Relaxed structures from a DFT study of Si on Ti's site at the top of the slip by 1/2[1-10] on (110) in TiN (Fm-3m)

They can include metastable forms and reference structures, such as a clean host or a free molecule. Learned potentials proposed many of the starting structures, and made any amorphous part.

A guest at one site (N60SiTi59), relaxed in r2SCAN with the slip held:
120
Lattice="5.9855 -4.2324 0 5.9855 4.2324 0 0 -2.1162 22.8036" pbc="T T T"
Ti 4.49 -2.116 0.801
Ti 7.482 -2.117 0.799
N 1.496 0.001 0.8
N 4.49 0 0.8
N 7.482 0 0.799
N 10.474 0 0.8
Ti 4.488 2.116 0.801
Ti 7.482 2.117 0.799
Ti 5.984 -4.232 2.308
N 2.993 -2.117 2.3
N 5.986 -2.115 2.301
N 8.978 -2.115 2.301
Ti 2.994 0 2.308
Ti 5.988 0 2.31
Ti 8.976 0 2.31
N 5.985 2.116 2.3
Ti 4.487 -2.116 3.789
Ti 7.482 -2.117 3.789
N 1.496 -0.001 3.798
N 4.486 0 3.8
N 7.482 0 3.799
N 10.477 0 3.8
Ti 4.491 2.116 3.789
Ti 7.482 2.117 3.788
Ti 5.992 -4.232 5.302
N 2.993 -2.116 5.301
N 5.985 -2.116 5.3
N 8.979 -2.116 5.3
Ti 2.987 0 5.302
Ti 5.987 0 5.286
Ti 8.977 0 5.286
N 5.985 2.116 5.301
Ti 4.49 -2.116 6.811
Ti 7.482 -2.127 6.812
N 1.496 0 6.803
N 4.48 0 6.796
N 7.482 0 6.788
N 10.484 0 6.796
Ti 4.488 2.117 6.811
Ti 7.482 2.127 6.811
Ti 5.992 -4.232 8.318
N 2.987 -2.115 8.317
N 5.991 -2.118 8.317
N 8.973 -2.118 8.317
Ti 2.986 0 8.318
Ti 5.982 0 8.294
Ti 8.981 0 8.294
N 5.991 2.118 8.317
Ti 4.489 -2.116 9.701
Ti 7.482 -2.07 9.711
N 4.486 0 9.721
N 7.482 0 9.737
N 10.478 0 9.721
Ti 4.489 2.117 9.701
Ti 7.482 2.07 9.711
N 1.496 0 9.945
Ti 4.477 -4.233 11.69
Si 7.482 -4.233 11.725
N 7.482 -2.212 11.712
N 4.489 -2.116 11.684
N 10.475 -2.116 11.684
N 1.496 -2.021 11.713
Ti 4.502 0 11.69
Ti 7.482 0 11.717
N 6.101 -4.232 12.9
N 2.878 0 12.9
Ti 3.002 -2.173 13.108
Ti 5.978 -2.06 13.109
Ti 8.986 -2.06 13.109
N 5.992 0 13.093
N 8.972 0 13.093
Ti 5.977 2.06 13.108
Ti 4.452 -4.232 14.625
Ti 7.482 -4.232 14.639
N 1.496 -2.112 14.615
N 4.489 -2.116 14.611
N 7.482 -2.12 14.615
N 10.475 -2.116 14.611
Ti 4.526 0 14.625
Ti 7.482 -0.001 14.596
N 5.987 -4.233 16.098
Ti 2.997 -2.1 16.108
Ti 5.981 -2.133 16.107
Ti 8.982 -2.133 16.107
N 2.992 0 16.098
N 5.982 0 16.106
N 8.982 0 16.106
Ti 5.981 2.133 16.108
Ti 4.506 -4.232 17.605
Ti 7.482 -4.232 17.602
N 1.496 -2.114 17.604
N 4.489 -2.116 17.607
N 7.482 -2.118 17.604
N 10.474 -2.116 17.607
Ti 4.472 0 17.605
Ti 7.482 0 17.613
N 5.987 -4.233 19.105
Ti 2.992 -2.119 19.101
Ti 5.986 -2.114 19.102
Ti 8.978 -2.114 19.102
N 2.992 0 19.105
N 5.985 0 19.1
N 8.979 0 19.1
Ti 5.986 2.114 19.101
Ti 4.483 -4.232 20.607
Ti 7.482 -4.231 20.605
N 1.496 -2.118 20.605
N 4.489 -2.116 20.604
N 7.482 -2.114 20.605
N 10.475 -2.116 20.604
Ti 4.495 0 20.607
Ti 7.482 -0.001 20.609
N 5.985 -4.232 22.101
Ti 2.992 -2.117 22.1
Ti 5.985 -2.116 22.101
Ti 8.979 -2.116 22.101
N 2.993 0 22.101
N 5.985 0 22.105
N 8.979 0 22.105
Ti 5.987 2.116 22.1

A guest at one site (N60SiTi59), relaxed in r2SCAN with the slip held:
120
Lattice="5.9855 -4.2324 0 5.9855 4.2324 0 0 -2.1162 22.8036" pbc="T T T"
Ti 4.488 -2.117 0.792
Ti 7.483 -2.117 0.792
N 1.496 0 0.796
N 4.489 0 0.794
N 7.482 0 0.794
N 10.475 0 0.796
Ti 4.488 2.117 0.795
Ti 7.483 2.117 0.795
Ti 5.985 -4.231 2.305
N 2.993 -2.116 2.296
N 5.985 -2.116 2.298
N 8.978 -2.116 2.296
Ti 2.994 0 2.304
Ti 5.985 -0.001 2.305
Ti 8.977 0 2.304
N 5.985 2.116 2.296
Ti 4.483 -2.115 3.785
Ti 7.488 -2.115 3.785
N 1.495 0 3.792
N 4.49 0 3.793
N 7.481 0 3.793
N 10.476 0 3.792
Ti 4.49 2.115 3.785
Ti 7.481 2.115 3.785
Ti 5.985 -4.231 5.29
N 2.994 -2.116 5.296
N 5.985 -2.117 5.291
N 8.977 -2.116 5.296
Ti 2.991 0 5.277
Ti 5.985 -0.002 5.289
Ti 8.98 0 5.277
N 5.985 2.117 5.292
Ti 4.492 -2.116 6.813
Ti 7.479 -2.116 6.813
N 1.495 -0.002 6.787
N 4.491 0.002 6.786
N 7.48 0.002 6.786
N 10.476 -0.002 6.787
Ti 4.488 2.116 6.794
Ti 7.483 2.116 6.794
Ti 5.985 -4.223 8.314
N 3.002 -2.116 8.32
N 5.985 -2.116 8.313
N 8.969 -2.116 8.32
Ti 2.992 0 8.289
Ti 5.985 -0.009 8.315
Ti 8.979 0 8.289
N 5.985 2.115 8.301
Ti 4.512 -2.116 9.729
Ti 7.459 -2.116 9.729
N 1.502 0.005 9.727
N 4.484 -0.006 9.727
N 7.487 -0.006 9.727
N 10.469 0.005 9.727
Ti 4.486 2.116 9.699
Ti 7.485 2.116 9.699
N 1.484 -2.116 11.69
N 10.487 -2.116 11.69
Ti 1.514 -0.034 11.706
Ti 4.471 0.034 11.706
Ti 7.5 0.034 11.706
Ti 10.456 -0.034 11.706
N 4.634 -2.116 11.805
N 7.337 -2.116 11.805
N 5.985 -4.121 13.106
Ti 2.991 -2.116 13.094
Si 5.985 -2.116 13.075
Ti 8.98 -2.116 13.094
N 5.985 -0.111 13.107
N 2.993 0 13.11
N 8.978 0 13.11
Ti 5.985 2.116 13.13
N 4.616 -2.116 14.508
N 7.355 -2.116 14.508
Ti 4.469 -4.256 14.615
Ti 7.502 -4.256 14.615
N 1.504 -2.116 14.618
N 10.467 -2.116 14.618
Ti 4.469 0.024 14.616
Ti 7.502 0.024 14.616
N 5.985 -4.236 16.109
Ti 2.962 -2.116 16.125
Ti 5.985 -2.115 16.145
Ti 9.009 -2.116 16.125
N 2.992 0 16.114
N 5.985 0.003 16.109
N 8.979 0 16.114
Ti 5.985 2.116 16.118
Ti 4.486 -4.221 17.61
Ti 7.485 -4.221 17.61
N 1.502 -2.116 17.605
N 4.487 -2.116 17.6
N 7.484 -2.116 17.6
N 10.469 -2.116 17.605
Ti 4.487 -0.011 17.611
Ti 7.484 -0.011 17.611
N 5.985 -4.23 19.101
Ti 3.005 -2.116 19.091
Ti 5.985 -2.116 19.098
Ti 8.966 -2.116 19.091
N 2.992 0 19.106
N 5.985 -0.002 19.101
N 8.979 0 19.106
Ti 5.985 2.116 19.093
Ti 4.491 -4.234 20.607
Ti 7.48 -4.234 20.607
N 1.497 -2.116 20.601
N 4.488 -2.116 20.605
N 7.483 -2.116 20.605
N 10.474 -2.116 20.601
Ti 4.491 0.002 20.607
Ti 7.48 0.002 20.607
N 5.985 -4.233 22.102
Ti 2.989 -2.116 22.102
Ti 5.985 -2.116 22.1
Ti 8.982 -2.116 22.102
N 2.993 0 22.101
N 5.985 0.001 22.102
N 8.978 0 22.101
Ti 5.985 2.116 22.103

A guest at one site (N60SiTi59), relaxed in r2SCAN with the slip held:
120
Lattice="5.9855 -4.2324 0 5.9855 4.2324 0 0 -2.1162 22.8036" pbc="T T T"
Ti 4.486 -2.116 0.794
Ti 7.482 -2.117 0.792
N 1.496 -0.002 0.793
N 4.489 0 0.792
N 7.482 0.002 0.793
N 10.475 0 0.792
Ti 4.492 2.116 0.794
Ti 7.482 2.117 0.797
Ti 5.986 -4.233 2.298
N 2.993 -2.116 2.292
N 5.985 -2.116 2.291
N 8.979 -2.116 2.291
Ti 2.992 0 2.298
Ti 5.986 0 2.298
Ti 8.978 0 2.298
N 5.985 2.116 2.292
Ti 4.489 -2.116 3.781
Ti 7.482 -2.116 3.778
N 1.496 0 3.789
N 4.489 0 3.788
N 7.482 0 3.788
N 10.475 0 3.788
Ti 4.489 2.116 3.781
Ti 7.482 2.116 3.777
Ti 5.985 -4.232 5.28
N 2.993 -2.116 5.287
N 5.986 -2.116 5.287
N 8.978 -2.116 5.287
Ti 2.994 0 5.28
Ti 5.985 -0.001 5.28
Ti 8.979 -0.001 5.28
N 5.986 2.116 5.287
Ti 4.489 -2.116 6.795
Ti 7.482 -2.117 6.793
N 1.496 0 6.781
N 4.489 0 6.779
N 7.482 0 6.78
N 10.475 0 6.779
Ti 4.489 2.116 6.795
Ti 7.482 2.118 6.792
Ti 5.985 -4.232 8.295
N 2.993 -2.117 8.304
N 5.985 -2.116 8.305
N 8.979 -2.116 8.305
Ti 2.993 0 8.295
Ti 5.985 0 8.293
Ti 8.979 0 8.293
N 5.985 2.116 8.304
Ti 4.489 -2.116 9.707
Ti 7.482 -2.113 9.701
N 1.496 0 9.716
N 4.499 0 9.726
N 7.482 0 9.715
N 10.465 0 9.726
Ti 4.489 2.116 9.707
Ti 7.482 2.114 9.702
Ti 4.542 -4.233 11.71
Ti 7.482 -4.233 11.698
N 1.496 -2.11 11.697
N 4.49 -2.116 11.699
N 7.482 -2.121 11.697
N 10.474 -2.116 11.699
Ti 4.436 0 11.71
Ti 7.482 0 11.724
Ti 3.001 -2.152 13.113
Ti 5.976 -2.081 13.112
Ti 8.988 -2.081 13.112
N 5.982 0 13.102
N 8.982 0 13.102
Ti 5.977 2.081 13.113
N 6.095 -4.232 13.256
N 2.883 0 13.256
Ti 4.474 -4.233 14.599
N 7.482 -2.281 14.63
N 4.489 -2.116 14.628
N 10.475 -2.116 14.628
N 1.496 -1.951 14.629
Ti 4.504 0 14.599
Ti 7.482 -0.001 14.628
Si 7.482 -4.232 14.665
N 6.102 -4.232 16.013
N 2.876 0 16.013
Ti 3.005 -2.151 16.133
Ti 5.972 -2.081 16.134
Ti 8.991 -2.081 16.134
N 5.99 0 16.111
N 8.974 0 16.111
Ti 5.973 2.081 16.133
Ti 4.464 -4.232 17.614
N 1.496 -2.116 17.613
N 4.489 -2.116 17.612
N 7.482 -2.116 17.613
N 10.475 -2.116 17.612
Ti 4.514 0 17.614
Ti 7.482 -0.001 17.618
Ti 7.482 -4.232 17.653
N 5.981 -4.233 19.101
Ti 2.997 -2.11 19.094
Ti 5.982 -2.122 19.095
Ti 8.982 -2.122 19.095
N 2.997 0 19.101
N 5.979 0 19.102
N 8.985 0 19.102
Ti 5.982 2.122 19.094
Ti 4.501 -4.232 20.596
Ti 7.482 -4.232 20.604
N 1.496 -2.115 20.6
N 4.489 -2.116 20.605
N 7.482 -2.118 20.601
N 10.475 -2.116 20.605
Ti 4.477 0 20.596
Ti 7.482 0 20.604
N 5.984 -4.232 22.102
Ti 2.991 -2.115 22.101
Ti 5.987 -2.117 22.101
Ti 8.977 -2.117 22.101
N 2.994 0 22.102
N 5.986 0 22.098
N 8.978 0 22.098
Ti 5.987 2.117 22.101

A guest at one site (N60SiTi59), relaxed in r2SCAN with the slip held:
120
Lattice="5.9855 -4.2324 0 5.9855 4.2324 0 0 -2.1162 22.8036" pbc="T T T"
Ti 4.467 -2.116 0.794
Ti 7.482 -2.116 0.822
N 1.496 0.001 0.789
N 4.489 0 0.789
N 7.482 -0.001 0.789
N 10.475 0 0.789
Ti 4.511 2.116 0.794
Ti 7.482 2.116 0.778
Ti 5.981 -4.228 2.289
N 2.997 -2.116 2.281
N 5.982 -2.116 2.278
N 8.981 -2.116 2.278
Ti 2.997 0.005 2.289
Ti 5.981 -0.005 2.289
Ti 8.983 -0.005 2.289
N 5.981 2.116 2.281
Ti 4.505 -2.116 3.765
Ti 7.482 -2.117 3.768
N 1.496 0.001 3.778
N 4.489 0 3.783
N 7.482 -0.002 3.777
N 10.475 0 3.783
Ti 4.473 2.116 3.765
Ti 7.482 2.117 3.772
Ti 5.986 -4.232 5.274
N 2.993 -2.116 5.278
N 5.985 -2.116 5.283
N 8.979 -2.116 5.283
Ti 2.993 0 5.274
Ti 5.987 -0.001 5.275
Ti 8.976 -0.001 5.275
N 5.986 2.116 5.278
Ti 4.486 -2.116 6.789
Ti 7.482 -2.117 6.786
N 1.496 -0.002 6.773
N 4.489 0 6.773
N 7.482 0.002 6.773
N 10.475 0 6.773
Ti 4.492 2.116 6.789
Ti 7.482 2.117 6.793
Ti 5.985 -4.233 8.286
N 2.993 -2.116 8.298
N 5.984 -2.116 8.297
N 8.979 -2.116 8.297
Ti 2.993 0 8.286
Ti 5.986 0 8.284
Ti 8.978 0 8.284
N 5.985 2.116 8.298
Ti 4.489 -2.116 9.7
Ti 7.482 -2.116 9.697
N 1.496 0 9.716
N 4.49 0 9.716
N 7.482 0 9.715
N 10.474 0 9.716
Ti 4.489 2.116 9.7
Ti 7.482 2.116 9.699
Ti 4.483 -4.232 11.714
Ti 7.482 -4.231 11.713
N 1.496 -2.118 11.697
N 4.49 -2.116 11.698
N 7.482 -2.115 11.696
N 10.474 -2.116 11.698
Ti 4.495 0 11.714
Ti 7.482 -0.002 11.709
N 5.985 -4.232 13.108
Ti 2.992 -2.116 13.121
Ti 5.986 -2.116 13.122
Ti 8.978 -2.116 13.122
N 2.993 0 13.108
N 5.986 0 13.118
N 8.977 0 13.118
Ti 5.986 2.116 13.121
Ti 4.498 -4.233 14.628
Ti 7.482 -4.233 14.62
N 1.496 -2.115 14.64
N 4.489 -2.116 14.635
N 7.482 -2.117 14.64
N 10.475 -2.116 14.635
Ti 4.48 0 14.628
Ti 7.482 0 14.622
N 5.984 -4.232 16.134
Ti 2.999 -2.11 16.144
Ti 5.98 -2.122 16.143
Ti 8.984 -2.122 16.143
N 2.994 0 16.134
N 5.981 0 16.132
N 8.983 0 16.132
Ti 5.98 2.123 16.144
Ti 4.465 -4.232 17.63
Ti 7.482 -4.233 17.603
N 1.496 -2.118 17.626
N 4.489 -2.116 17.624
N 7.482 -2.114 17.626
N 10.474 -2.116 17.624
Ti 4.514 0 17.63
Ti 7.482 0 17.645
Ti 3.009 -2.137 19.101
Ti 5.969 -2.095 19.101
Ti 8.995 -2.095 19.101
N 5.988 0 19.121
N 8.976 0 19.121
Ti 5.969 2.095 19.101
N 6.101 -4.233 19.229
N 2.877 0 19.229
Ti 4.465 -4.232 20.608
Si 7.482 -4.232 20.617
N 7.482 -2.272 20.609
N 4.489 -2.116 20.61
N 10.474 -2.116 20.61
N 1.496 -1.96 20.61
Ti 4.513 0 20.608
Ti 7.482 0 20.607
N 6.105 -4.232 21.982
N 8.859 -4.232 21.982
Ti 3.007 -2.151 22.106
Ti 5.972 -2.081 22.106
Ti 8.992 -2.081 22.106
N 5.987 0 22.096
N 8.976 0 22.096
Ti 5.972 2.081 22.106

A guest at one site (N60SiTi59), relaxed in r2SCAN with the slip held:
120
Lattice="5.9855 -4.2324 0 5.9855 4.2324 0 0 -2.1162 22.8036" pbc="T T T"
N 4.61 0 0.676
N 7.361 0 0.676
Ti 4.473 -2.146 0.798
Ti 7.498 -2.146 0.798
N 1.494 0 0.789
N 10.477 0 0.789
Ti 4.473 2.146 0.799
Ti 7.498 2.146 0.799
Ti 5.985 -4.232 2.281
N 2.993 -2.116 2.288
N 5.985 -2.117 2.285
N 8.978 -2.116 2.288
Ti 2.965 0 2.299
Ti 5.985 0 2.326
Ti 9.006 0 2.299
N 5.985 2.117 2.285
Ti 4.484 -2.108 3.766
Ti 7.487 -2.108 3.766
N 1.5 0 3.777
N 4.486 0 3.773
N 7.485 0 3.773
N 10.471 0 3.777
Ti 4.484 2.108 3.766
Ti 7.487 2.108 3.766
Ti 5.985 -4.232 5.266
N 2.993 -2.116 5.281
N 5.985 -2.114 5.275
N 8.978 -2.116 5.281
Ti 3.009 0 5.264
Ti 5.985 0 5.269
Ti 8.962 0 5.264
N 5.985 2.114 5.275
Ti 4.491 -2.121 6.789
Ti 7.48 -2.121 6.789
N 1.497 0 6.769
N 4.489 0 6.772
N 7.482 0 6.772
N 10.474 0 6.769
Ti 4.491 2.121 6.788
Ti 7.48 2.121 6.788
Ti 5.985 -4.232 8.291
N 2.993 -2.116 8.296
N 5.985 -2.117 8.294
N 8.978 -2.116 8.296
Ti 2.991 0 8.286
Ti 5.985 0 8.281
Ti 8.98 0 8.286
N 5.985 2.117 8.294
Ti 4.491 -2.116 9.696
Ti 7.48 -2.116 9.696
N 1.498 0 9.712
N 4.49 0 9.71
N 7.481 0 9.71
N 10.473 0 9.712
Ti 4.491 2.116 9.695
Ti 7.48 2.116 9.695
Ti 4.491 -4.233 11.71
Ti 7.48 -4.233 11.71
N 1.498 -2.116 11.694
N 4.49 -2.116 11.696
N 7.481 -2.116 11.696
N 10.473 -2.116 11.694
Ti 4.491 0 11.71
Ti 7.48 0 11.71
N 5.985 -4.233 13.112
Ti 2.991 -2.116 13.119
Ti 5.985 -2.117 13.125
Ti 8.98 -2.116 13.119
N 2.993 0 13.11
N 5.985 0.001 13.112
N 8.978 0 13.11
Ti 5.985 2.116 13.115
Ti 4.491 -4.238 14.618
Ti 7.48 -4.238 14.618
N 1.497 -2.116 14.637
N 4.489 -2.116 14.634
N 7.482 -2.116 14.634
N 10.474 -2.116 14.637
Ti 4.491 0.005 14.617
Ti 7.48 0.005 14.617
N 5.985 -4.23 16.131
Ti 3.009 -2.116 16.142
Ti 5.985 -2.116 16.137
Ti 8.962 -2.116 16.142
N 2.993 0 16.125
N 5.985 -0.002 16.13
N 8.978 0 16.125
Ti 5.985 2.116 16.14
Ti 4.484 -4.224 17.64
Ti 7.487 -4.224 17.64
N 1.5 -2.116 17.629
N 4.486 -2.116 17.633
N 7.485 -2.116 17.633
N 10.471 -2.116 17.629
Ti 4.484 -0.008 17.64
Ti 7.487 -0.008 17.64
N 5.985 -4.234 19.121
Ti 2.965 -2.116 19.107
Ti 5.985 -2.116 19.08
Ti 9.006 -2.116 19.107
N 2.993 0 19.118
N 5.985 0.001 19.121
N 8.978 0 19.118
Ti 5.985 2.116 19.125
Ti 4.473 -4.262 20.607
Ti 7.498 -4.262 20.607
N 1.494 -2.116 20.617
N 10.477 -2.116 20.617
Ti 4.473 0.03 20.608
Ti 7.498 0.03 20.608
N 4.61 -2.116 20.73
N 7.361 -2.116 20.73
N 5.985 -4.083 22.105
Ti 2.974 -2.116 22.105
Si 5.985 -2.116 22.105
Ti 8.997 -2.116 22.105
N 5.985 -0.149 22.105
N 2.993 0 22.105
N 8.978 0 22.105
Ti 5.985 2.116 22.105
